Relaxed surfaces of NbC4Hf3 (P63/mmc)

Miller indices refer to the conventional cell with roughly a = 3.2 Å, c = 21.2 Å. A slab's termination, or an adsorbate's site, needn't be the most stable one. Unless it was free, the lattice is the bulk crystal's, which may come from another functional.

A (10-10) slab (32 C, 24 Hf and 8 Nb atoms), relaxed in PBEsol with the first 40 atoms held:
64
Lattice="3.2247 0 0 0 21.1212 0 0 0 30.8253" pbc="T T F"
C 1.612 1.247 12.154
C 1.612 9.313 12.154
Hf 1.612 13.189 12.154
Hf 1.612 18.493 12.154
Hf 0 2.628 13.085
Hf 0 7.933 13.085
C 0 11.808 13.085
Hf 0 15.841 13.085
C 0 19.874 13.085
Nb 1.612 0 14.016
C 1.612 3.909 14.016
C 1.612 6.651 14.016
Nb 1.612 10.561 14.016
C 1.612 14.47 14.016
C 1.612 17.212 14.016
C 0 1.247 14.947
Hf 0 5.28 14.947
C 0 9.313 14.947
Hf 0 13.189 14.947
Hf 0 18.493 14.947
Hf 1.612 2.628 15.878
Hf 1.612 7.933 15.878
C 1.612 11.808 15.878
Hf 1.612 15.841 15.878
C 1.612 19.874 15.878
Nb 0 0 16.809
C 0 3.909 16.809
C 0 6.651 16.809
Nb 0 10.561 16.809
C 0 14.47 16.809
C 0 17.212 16.809
C 1.612 1.247 17.74
Hf 1.612 5.28 17.74
C 1.612 9.313 17.74
Hf 1.612 13.189 17.74
Hf 1.612 18.493 17.74
Hf 0 2.628 18.671
Hf 0 7.933 18.671
C 0 11.808 18.671
C 0 19.874 18.671
Hf 0 15.841 7.707
C 1.612 14.428 8.387
C 1.612 17.254 8.387
Hf 0 13.184 9.428
Hf 0 18.497 9.428
C 1.612 11.771 10.31
Hf 1.612 15.841 10.328
C 1.612 19.91 10.31
C 0 14.436 11.211
C 0 17.245 11.211
Nb 0 10.648 11.365
Nb 0 21.034 11.365
Nb 1.612 0.087 19.46
Nb 1.612 10.474 19.46
C 1.612 3.876 19.614
C 1.612 6.685 19.614
C 0 1.211 20.515
Hf 0 5.28 20.497
C 0 9.35 20.515
Hf 1.612 2.624 21.397
Hf 1.612 7.937 21.397
C 0 3.867 22.438
C 0 6.693 22.438
Hf 1.612 5.28 23.119

A (10-10) slab with Hf4 beyond the crystal's formula (32 C, 28 Hf and 8 Nb atoms), relaxed in PBEsol:
68
Lattice="3.2247 0 0 0 21.1212 0 0 0 27.1017" pbc="T T F"
Hf 1.612 13.1 7.658
Hf 1.612 18.582 7.658
Hf 0 15.841 8.448
C 0 11.838 8.45
C 0 19.844 8.45
Hf 0 2.533 8.575
Hf 0 8.028 8.575
C 1.612 3.783 9.254
C 1.612 6.778 9.254
C 1.612 14.46 9.308
C 1.612 17.222 9.308
Nb 1.612 10.683 9.519
Nb 1.612 20.999 9.519
Hf 0 5.28 10.136
C 0 1.24 10.281
C 0 9.32 10.281
Hf 0 13.255 10.36
Hf 0 18.427 10.36
Hf 1.612 2.603 11.242
Hf 1.612 7.958 11.242
C 1.612 11.83 11.235
Hf 1.612 15.841 11.224
C 1.612 19.852 11.235
C 0 3.927 12.086
C 0 6.633 12.086
Nb 0 0.001 12.207
Nb 0 10.56 12.207
C 0 14.493 12.201
C 0 17.189 12.201
Hf 1.612 5.28 13.023
C 1.612 1.268 13.068
C 1.612 9.293 13.068
Hf 1.612 13.21 13.113
Hf 1.612 18.472 13.113
Hf 0 2.649 13.989
Hf 0 7.911 13.989
C 0 11.829 14.034
C 0 19.853 14.034
Hf 0 15.841 14.079
Nb 1.612 -0.001 14.895
C 1.612 3.933 14.901
C 1.612 6.628 14.901
Nb 1.612 10.562 14.895
C 1.612 14.488 15.016
C 1.612 17.194 15.016
C 0 1.269 15.867
Hf 0 5.28 15.878
C 0 9.291 15.867
Hf 0 13.163 15.86
Hf 0 18.519 15.86
Hf 1.612 2.694 16.742
Hf 1.612 7.867 16.742
C 1.612 11.801 16.821
C 1.612 19.881 16.821
Hf 1.612 15.841 16.965
Nb 0 0.123 17.583
Nb 0 10.438 17.583
C 0 3.899 17.793
C 0 6.661 17.793
C 0 14.343 17.847
C 0 17.338 17.847
Hf 1.612 13.093 18.527
Hf 1.612 18.589 18.527
C 1.612 1.277 18.651
Hf 1.612 5.28 18.653
C 1.612 9.283 18.651
Hf 0 2.54 19.443
Hf 0 8.021 19.443

A (10-10) slab with C2Hf5Nb beyond the crystal's formula (30 C, 26 Hf and 8 Nb atoms), relaxed in PBEsol:
64
Lattice="3.2247 0 0 0 21.1212 0 0 0 28.0326" pbc="T T F"
Hf 0 15.769 7.673
C 1.612 14.391 8.379
C 1.612 17.187 8.352
Nb 1.612 0.028 8.732
C 0 1.211 9.347
Hf 0 18.4 9.349
Hf 0 13.178 9.438
Hf 0 5.293 9.473
C 1.612 11.779 10.311
Hf 1.612 15.816 10.325
C 1.612 19.864 10.28
Hf 1.612 2.591 10.363
Hf 1.612 7.927 10.387
C 0 3.926 11.17
C 0 6.713 11.176
C 0 14.438 11.216
C 0 17.228 11.199
Nb 0 10.678 11.326
Nb 0 21.099 11.33
C 1.612 1.283 12.144
C 1.612 9.284 12.11
Hf 1.612 5.275 12.169
Hf 1.612 13.225 12.193
Hf 1.612 18.481 12.152
Hf 0 2.631 13.114
Hf 0 7.959 13.097
C 0 11.809 13.073
Hf 0 15.847 13.086
C 0 19.852 13.086
Nb 1.612 0 14.016
C 1.612 3.916 14.009
C 1.612 6.647 14.009
Nb 1.612 10.561 14.016
C 1.612 14.474 14.023
C 1.612 17.206 14.024
C 0 1.269 14.946
Hf 0 5.274 14.947
Hf 0 13.162 14.936
Hf 0 18.491 14.918
C 0 9.312 14.959
Hf 1.612 7.896 15.839
Hf 1.612 2.641 15.88
C 1.612 11.837 15.922
Hf 1.612 15.846 15.864
C 1.612 19.838 15.888
Nb 0 0.022 16.703
Nb 0 10.444 16.707
C 0 3.893 16.834
C 0 6.683 16.817
C 0 14.408 16.857
C 0 17.196 16.863
Hf 1.612 13.195 17.646
Hf 1.612 5.305 17.708
C 1.612 9.342 17.722
Hf 1.612 18.531 17.669
C 1.612 1.257 17.753
Hf 0 7.943 18.595
Hf 0 15.828 18.559
Hf 0 2.722 18.684
C 0 19.91 18.686
Nb 1.612 21.093 19.3
C 1.612 3.934 19.681
C 1.612 6.731 19.653
Hf 0 5.353 20.36
